Relaxed structures: Fm-3m NaCl(110) on Cmcm BaPdS2(010)

5 cells of NaCl(110) on 3 of BaPdS2(010), with [001] along [001]; the film is strained by +3.6% and +1.0% in the plane and −1.9% along its normal. The learned potential PET-MAD placed the film on the substrate, for up to three pairs of terminations. DFT then relaxed up to 6 Å on each side of the interface, with the rest of the substrate held and the rest of the film rigid, and the same atoms of each slab alone.

The interface (30 Ba, 50 Cl, 50 Na, 30 Pd and 60 S atoms), relaxed in r2SCAN+rVV10:
220
Lattice="5.6048 0 0 0 20.3313 0 0 0 57.6" pbc="T T F"
Ba 1.395 3.394 6.792
Ba 1.395 10.171 6.792
Ba 1.395 16.948 6.792
S 4.201 1.616 7.125
S 4.202 5.174 7.128
S 4.201 8.393 7.125
S 4.202 11.951 7.128
S 4.201 15.17 7.125
S 4.202 18.729 7.128
Pd 2.806 0.006 8.179
Pd 5.601 0.007 8.175
Pd 2.806 6.783 8.179
Pd 5.601 6.784 8.175
Pd 2.806 13.56 8.179
Pd 5.601 13.561 8.175
S 1.401 1.62 9.246
S 1.4 5.168 9.246
S 1.401 8.397 9.246
S 1.4 11.945 9.246
S 1.401 15.174 9.246
S 1.4 18.722 9.246
Ba 4.206 3.389 9.823
Ba 4.206 10.166 9.823
Ba 4.206 16.943 9.823
Ba 1.401 0 11.95
Ba 1.401 6.777 11.95
Ba 1.401 13.554 11.95
S 4.204 1.78 12.526
S 4.204 4.997 12.526
S 4.204 8.557 12.526
S 4.204 11.775 12.526
S 4.204 15.334 12.526
S 4.204 18.552 12.526
Pd 0 3.389 13.554
Pd 2.802 3.389 13.554
Pd 0 10.166 13.554
Pd 2.802 10.166 13.554
Pd 0 16.943 13.554
Pd 2.802 16.943 13.554
S 1.401 1.78 14.583
S 1.401 4.997 14.583
S 1.401 8.557 14.583
S 1.401 11.775 14.583
S 1.401 15.334 14.583
S 1.401 18.552 14.583
Ba 4.204 0 15.159
Ba 4.204 6.777 15.159
Ba 4.204 13.554 15.159
Ba 1.401 3.389 17.283
Ba 1.401 10.166 17.283
Ba 1.401 16.943 17.283
S 4.204 1.609 17.859
S 4.204 5.168 17.859
S 4.204 8.386 17.859
S 4.204 11.945 17.859
S 4.204 15.163 17.859
S 4.204 18.722 17.859
Pd 0 0 18.888
Pd 2.802 0 18.888
Pd 0 6.777 18.888
Pd 2.802 6.777 18.888
Pd 0 13.554 18.888
Pd 2.802 13.554 18.888
S 1.401 1.609 19.916
S 1.401 5.168 19.916
S 1.401 8.386 19.916
S 1.401 11.945 19.916
S 1.401 15.163 19.916
S 1.401 18.722 19.916
Ba 4.204 3.389 20.492
Ba 4.204 10.166 20.492
Ba 4.204 16.943 20.492
Ba 1.401 0 22.616
Ba 1.401 6.777 22.616
Ba 1.401 13.554 22.616
S 4.204 1.78 23.193
S 4.204 4.997 23.193
S 4.204 8.557 23.193
S 4.204 11.775 23.193
S 4.204 15.334 23.193
S 4.204 18.552 23.193
Pd 0 3.389 24.221
Pd 2.802 3.389 24.221
Pd 0 10.166 24.221
Pd 2.802 10.166 24.221
Pd 0 16.943 24.221
Pd 2.802 16.943 24.221
S 1.401 1.78 25.249
S 1.401 4.997 25.249
S 1.401 8.557 25.249
S 1.401 11.775 25.249
S 1.401 15.334 25.249
S 1.401 18.552 25.249
Ba 4.204 0 25.826
Ba 4.204 6.777 25.826
Ba 4.204 13.554 25.826
Ba 1.393 3.457 27.978
Ba 1.391 10.096 27.978
Ba 1.39 16.94 27.958
S 4.192 1.556 28.5
S 4.189 11.994 28.502
S 4.189 15.162 28.464
S 4.193 18.72 28.46
S 4.195 5.164 28.593
S 4.194 8.384 28.592
Pd 2.794 6.774 29.646
Pd 5.595 6.774 29.646
Pd 2.785 13.575 29.557
Pd 5.593 13.575 29.557
Pd 2.788 20.305 29.553
Pd 5.596 20.305 29.553
S 1.39 1.589 30.55
S 1.387 11.96 30.551
S 1.392 5.165 30.686
S 1.392 8.384 30.682
S 1.387 15.148 30.71
S 1.389 18.733 30.704
Ba 4.189 16.944 30.89
Ba 4.192 3.207 31.105
Ba 4.189 10.334 31.107
Na 1.384 0.414 33.1
Na 1.381 13.11 33.109
Cl 4.186 0.788 33.339
Cl 4.183 12.734 33.346
Na 1.385 4.929 33.525
Na 1.383 8.589 33.521
Na 1.383 16.919 33.595
Cl 4.186 4.811 33.658
Cl 4.185 8.71 33.651
Cl 4.184 16.922 33.827
Cl 1.38 2.695 35.246
Cl 1.378 10.823 35.245
Cl 1.378 14.838 35.328
Cl 1.38 19.009 35.321
Na 4.182 2.67 35.372
Na 4.18 10.846 35.372
Na 4.18 14.721 35.391
Na 4.182 19.128 35.386
Cl 1.379 6.76 35.489
Na 4.181 6.761 35.54
Na 1.377 0.701 37.285
Cl 4.179 0.689 37.334
Na 1.376 4.672 37.331
Na 1.375 8.846 37.331
Na 1.375 12.815 37.287
Cl 4.178 12.828 37.336
Na 1.375 16.925 37.325
Cl 4.178 16.925 37.344
Cl 4.179 4.696 37.367
Cl 4.178 8.823 37.367
Cl 1.375 2.692 39.268
Na 4.178 2.692 39.268
Cl 1.375 6.759 39.268
Na 4.178 6.759 39.268
Cl 1.375 10.825 39.268
Na 4.178 10.825 39.268
Cl 1.375 14.891 39.268
Na 4.178 14.891 39.268
Cl 1.375 18.957 39.268
Na 4.178 18.957 39.268
Na 1.375 0.659 41.194
Cl 4.178 0.659 41.194
Na 1.375 4.726 41.194
Cl 4.178 4.726 41.194
Na 1.375 8.792 41.194
Cl 4.178 8.792 41.194
Na 1.375 12.858 41.194
Cl 4.178 12.858 41.194
Na 1.375 16.924 41.194
Cl 4.178 16.924 41.194
Cl 1.375 2.692 43.119
Na 4.178 2.692 43.119
Cl 1.375 6.759 43.119
Na 4.178 6.759 43.119
Cl 1.375 10.825 43.119
Na 4.178 10.825 43.119
Cl 1.375 14.891 43.119
Na 4.178 14.891 43.119
Cl 1.375 18.957 43.119
Na 4.178 18.957 43.119
Na 1.375 0.659 45.045
Cl 4.178 0.659 45.045
Na 1.375 4.726 45.045
Cl 4.178 4.726 45.045
Na 1.375 8.792 45.045
Cl 4.178 8.792 45.045
Na 1.375 12.858 45.045
Cl 4.178 12.858 45.045
Na 1.375 16.924 45.045
Cl 4.178 16.924 45.045
Na 4.175 2.693 46.938
Na 4.175 6.759 46.938
Na 4.175 10.825 46.938
Na 4.175 14.892 46.938
Na 4.175 18.958 46.938
Cl 1.376 2.692 46.984
Cl 1.376 6.758 46.984
Cl 1.376 10.824 46.984
Cl 1.376 14.891 46.984
Cl 1.376 18.957 46.984
Cl 4.18 0.66 48.882
Cl 4.18 4.726 48.882
Cl 4.18 8.793 48.882
Cl 4.18 12.859 48.882
Cl 4.18 16.925 48.882
Na 1.381 0.662 48.975
Na 1.381 4.728 48.975
Na 1.381 8.794 48.975
Na 1.381 12.861 48.975
Na 1.381 16.927 48.975
Na 4.179 2.691 50.633
Na 4.179 6.757 50.633
Na 4.179 10.824 50.633
Na 4.179 14.89 50.633
Na 4.179 18.956 50.633
Cl 1.379 2.693 50.831
Cl 1.379 6.759 50.831
Cl 1.379 10.825 50.831
Cl 1.379 14.892 50.831
Cl 1.379 18.958 50.831

The strained slab of Fm-3m NaCl(110) alone (50 Cl and 50 Na atoms), relaxed in r2SCAN+rVV10:
100
Lattice="5.6048 0 0 0 20.3313 0 0 0 30.72" pbc="T T F"
Cl 4.166 0.658 6.686
Cl 4.158 4.723 6.685
Cl 4.158 8.787 6.684
Cl 4.162 12.855 6.683
Cl 4.163 16.918 6.686
Na 1.357 0.658 6.879
Na 1.344 4.723 6.88
Na 1.347 8.789 6.88
Na 1.355 12.857 6.878
Na 1.356 16.919 6.883
Na 4.163 2.692 8.537
Na 4.159 6.757 8.536
Na 4.16 10.823 8.531
Na 4.165 14.886 8.54
Na 4.165 18.957 8.53
Cl 1.359 2.692 8.637
Cl 1.356 6.758 8.638
Cl 1.358 10.825 8.635
Cl 1.36 14.889 8.64
Cl 1.361 18.958 8.635
Cl 4.163 0.657 10.538
Cl 4.163 4.724 10.537
Cl 4.162 8.792 10.538
Cl 4.163 12.858 10.537
Cl 4.164 16.924 10.539
Na 1.359 0.658 10.579
Na 1.363 4.726 10.582
Na 1.363 8.794 10.58
Na 1.364 12.86 10.579
Na 1.363 16.926 10.582
Cl 1.361 2.692 12.473
Na 4.164 2.692 12.473
Cl 1.361 6.758 12.473
Na 4.164 6.758 12.473
Cl 1.361 10.825 12.473
Na 4.164 10.825 12.473
Cl 1.361 14.891 12.473
Na 4.164 14.891 12.473
Cl 1.361 18.957 12.473
Na 4.164 18.957 12.473
Na 1.361 0.659 14.399
Cl 4.164 0.659 14.399
Na 1.361 4.725 14.399
Cl 4.164 4.725 14.399
Na 1.361 8.791 14.399
Cl 4.164 8.791 14.399
Na 1.361 12.858 14.399
Cl 4.164 12.858 14.399
Na 1.361 16.924 14.399
Cl 4.164 16.924 14.399
Cl 1.361 2.692 16.325
Na 4.164 2.692 16.325
Cl 1.361 6.758 16.325
Na 4.164 6.758 16.325
Cl 1.361 10.825 16.325
Na 4.164 10.825 16.325
Cl 1.361 14.891 16.325
Na 4.164 14.891 16.325
Cl 1.361 18.957 16.325
Na 4.164 18.957 16.325
Na 1.361 0.659 18.25
Cl 4.164 0.659 18.25
Na 1.361 4.725 18.25
Cl 4.164 4.725 18.25
Na 1.361 8.791 18.25
Cl 4.164 8.791 18.25
Na 1.361 12.858 18.25
Cl 4.164 12.858 18.25
Na 1.361 16.924 18.25
Cl 4.164 16.924 18.25
Na 4.162 2.692 20.144
Na 4.162 6.759 20.144
Na 4.162 10.825 20.144
Na 4.162 14.891 20.144
Na 4.162 18.957 20.144
Cl 1.362 2.691 20.189
Cl 1.362 6.758 20.189
Cl 1.362 10.824 20.189
Cl 1.362 14.89 20.189
Cl 1.362 18.956 20.189
Cl 4.166 0.66 22.087
Cl 4.166 4.726 22.087
Cl 4.166 8.792 22.087
Cl 4.166 12.858 22.087
Cl 4.166 16.925 22.087
Na 1.367 0.662 22.18
Na 1.367 4.728 22.18
Na 1.367 8.794 22.18
Na 1.367 12.86 22.18
Na 1.367 16.927 22.18
Na 4.165 2.691 23.838
Na 4.165 6.757 23.838
Na 4.165 10.823 23.838
Na 4.165 14.889 23.838
Na 4.165 18.956 23.838
Cl 1.365 2.692 24.037
Cl 1.365 6.759 24.037
Cl 1.365 10.825 24.037
Cl 1.365 14.891 24.037
Cl 1.365 18.957 24.037
